Relaxed structures: Pm-3m ScPd3(100) on Pm-3m BaSnO3(100)

1 cell of ScPd3(100) on 1 of BaSnO3(100), with [001] along [010]; the film is strained by +4.0% and +4.0% in the plane and −4.3% along its normal. The learned potential PET-MAD placed the film on the substrate, for up to three pairs of terminations. DFT then relaxed up to 6 Å on each side of the interface, with the rest of the substrate held and the rest of the film rigid, and the same atoms of each slab alone.

The interface (5 Ba, 15 O, 9 Pd, 3 Sc and 5 Sn atoms), relaxed in r2SCAN+rVV10:
37
Lattice="4.1233 0 0 0 4.1233 0 0 0 43.2" pbc="T T F"
O 2.059 2.06 6.542
Ba 0.001 4.122 6.666
O 0 2.06 8.602
Sn 2.061 2.059 8.581
O 2.062 4.122 8.603
O 2.061 2.062 10.652
Ba 4.121 4.12 10.681
O 2.062 0 12.715
O 0 2.062 12.715
Sn 2.062 2.062 12.715
Ba 0 0 14.777
O 2.062 2.062 14.777
O 2.062 0 16.838
O 0 2.062 16.838
Sn 2.062 2.062 16.838
Ba 0 0 18.9
O 2.062 2.062 18.9
O 0.005 2.044 20.974
Sn 2.067 2.058 20.964
O 2.08 4.12 20.974
O 2.051 2.075 23.043
Ba 0.013 4.112 22.992
O 0.034 1.745 25.119
Sn 2.06 2.067 25.113
O 2.382 4.093 25.119
Sc 3.712 0.419 26.921
Pd 1.732 2.4 27.593
Pd 1.719 0.343 29.2
Pd 3.789 2.414 29.2
Sc 3.776 0.357 31.06
Pd 1.713 2.421 31.076
Pd 1.707 0.363 32.919
Pd 3.771 2.425 32.919
Pd 1.709 2.425 34.783
Sc 3.773 0.364 34.871
Pd 1.709 0.363 36.605
Pd 3.772 2.425 36.604

The strained slab of Pm-3m ScPd3(100) alone (9 Pd and 3 Sc atoms), relaxed in r2SCAN+rVV10:
12
Lattice="4.1233 0 0 0 4.1233 0 0 0 22.4" pbc="T T F"
Pd 1.746 2.394 6.58
Sc 3.81 0.334 6.65
Pd 1.747 0.333 8.388
Pd 3.808 2.394 8.388
Sc 3.809 0.333 10.32
Pd 1.747 2.394 10.31
Pd 1.745 0.333 12.163
Pd 3.81 2.395 12.163
Pd 1.748 2.394 14.027
Sc 3.812 0.334 14.115
Pd 1.748 0.333 15.849
Pd 3.81 2.395 15.848

The interface (5 Ba, 15 O, 9 Pd, 3 Sc and 5 Sn atoms), relaxed in r2SCAN+rVV10:
37
Lattice="4.1233 0 0 0 4.1233 0 0 0 43.2" pbc="T T F"
Sn 2.06 2.06 6.536
O 4.122 2.059 6.517
O 2.064 4.122 6.517
Ba 4.122 4.12 8.508
O 2.062 2.061 8.562
O 0.001 2.061 10.618
Sn 2.062 2.06 10.624
O 2.064 4.122 10.619
Ba 0 0 12.678
O 2.062 2.062 12.678
O 2.062 0 14.74
O 0 2.062 14.74
Sn 2.062 2.062 14.74
Ba 0 0 16.802
O 2.062 2.062 16.802
O 2.062 0 18.863
O 0 2.062 18.863
Sn 2.062 2.062 18.863
Ba 0 0.001 20.874
O 2.062 2.063 20.947
O 2.062 0.002 23.002
O 0 2.063 23.003
Sn 2.062 2.063 23.006
Ba 0 0.002 24.862
O 2.062 2.064 25.164
Sc 2.062 2.065 27.231
Pd 0.001 0.005 27.591
Pd 2.062 0.005 29.256
Pd 0 2.067 29.256
Sc 2.062 2.067 31.137
Pd 0.001 0.006 31.162
Pd 2.063 0.006 32.999
Pd 4.122 2.067 32.999
Pd 0.001 0.006 34.863
Sc 2.065 2.069 34.951
Pd 2.063 0.006 36.684
Pd 0.001 2.067 36.684

The interface (5 Ba, 15 O, 9 Pd, 3 Sc and 5 Sn atoms), relaxed in r2SCAN+rVV10:
37
Lattice="4.1233 0 0 0 4.1233 0 0 0 43.2" pbc="T T F"
O 2.059 2.06 6.582
Ba 0.001 4.122 6.706
O 0 2.06 8.642
Sn 2.061 2.059 8.621
O 2.062 4.122 8.643
O 2.061 2.062 10.692
Ba 4.121 4.12 10.721
O 2.062 0 12.755
O 0 2.062 12.755
Sn 2.062 2.062 12.755
Ba 0 0 14.817
O 2.062 2.062 14.817
O 2.062 0 16.878
O 0 2.062 16.878
Sn 2.062 2.062 16.878
Ba 0 0 18.94
O 2.062 2.062 18.94
O 0.004 2.059 20.995
Sn 2.065 2.058 20.998
O 2.064 4.12 20.995
O 2.073 2.051 23.06
Ba 0.004 4.119 23.057
O 0.022 2.07 25.012
O 2.053 4.102 25.009
Sn 2.066 2.057 25.115
Pd 1.722 0.358 27.267
Pd 3.749 2.385 27.268
Sc 3.78 0.327 29.064
Pd 1.739 2.37 29.127
Pd 1.727 0.31 30.981
Pd 3.799 2.38 30.981
Sc 3.79 0.315 32.829
Pd 1.732 2.378 32.857
Pd 1.731 0.314 34.776
Pd 3.795 2.376 34.777
Sc 3.794 0.316 36.569
Pd 1.729 2.374 36.602

The strained slab of Pm-3m ScPd3(100) alone (9 Pd and 3 Sc atoms), relaxed in r2SCAN+rVV10:
12
Lattice="4.1233 0 0 0 4.1233 0 0 0 22.4" pbc="T T F"
Pd 1.817 0.231 6.554
Pd 3.879 2.292 6.554
Sc 3.878 0.23 8.301
Pd 1.818 2.292 8.368
Pd 1.817 0.231 10.244
Pd 3.88 2.292 10.244
Sc 3.877 0.23 12.077
Pd 1.819 2.293 12.104
Pd 1.818 0.229 14.023
Pd 3.882 2.291 14.024
Sc 3.881 0.231 15.816
Pd 1.816 2.289 15.849
